Relaxed point defects in HfTmN2 (Fd-3m)

Each is one defect in a periodic cell, named by the atoms that it adds and removes. Nearby atoms may have rearranged, and its site needn't be the most stable one. Unless it was free, the lattice is the bulk crystal's, which may come from another functional.

One N vacancy (Hf16N31Tm16), relaxed in r2SCAN:
63
Lattice="0 9.267 0 -9.267 0 0 0 0 9.267" pbc="T T T"
Hf -9.245 0.022 0.022
N -7.008 0.045 0.045
Tm -4.652 0.016 0.016
N -9.222 2.259 0.045
Tm -9.251 4.615 0.016
Hf -4.649 4.618 0.013
N -2.366 4.693 0.046
N -4.574 6.901 0.046
Hf -2.317 6.95 0.005
N -9.222 0.045 2.259
Tm -4.578 2.317 2.317
Hf -0.062 2.322 2.322
Hf -2.316 4.632 2.316
Tm -6.95 4.689 2.317
N -4.579 4.688 2.261
N -2.367 6.9 2.262
Hf -4.635 6.951 2.316
Tm -0.005 6.951 2.316
Hf -6.945 9.205 2.322
Tm -2.316 9.262 2.316
N -2.27 2.362 2.362
N -0.06 4.595 2.374
N -6.905 6.997 2.362
N -4.672 9.207 2.374
Tm -9.251 0.016 4.615
Hf -4.649 0.013 4.618
Hf -2.316 2.316 4.632
N -0.06 2.374 4.595
Hf -9.254 4.618 4.618
Tm -4.646 4.621 4.621
N -2.27 4.586 4.586
Tm -2.317 6.95 4.628
Hf -6.951 6.951 4.632
N -4.681 6.997 4.586
N -6.893 9.207 4.595
N -2.366 0.046 4.693
Tm -6.95 2.317 4.689
N -4.579 2.261 4.688
N -7.006 4.688 4.688
N -9.221 6.901 4.693
N -4.574 0.046 6.901
Hf -2.317 0.005 6.95
N -2.367 2.262 6.9
Tm -2.317 4.628 6.95
N -9.221 4.693 6.901
Hf -9.262 6.95 6.95
N -7.005 6.9 6.9
Tm -4.639 6.95 6.95
Hf -4.635 2.316 6.951
Tm -0.005 2.316 6.951
N -6.905 2.362 6.997
Hf -6.951 4.632 6.951
N -4.681 4.586 6.997
N -2.266 7.001 7.001
N -0.06 9.207 6.998
Tm -6.951 9.262 6.951
Hf -6.945 2.322 9.205
N -4.672 2.374 9.207
N -6.893 4.595 9.207
N -0.06 6.998 9.207
N -2.269 9.207 9.207
Tm -2.316 2.316 9.262
Tm -6.951 6.951 9.262
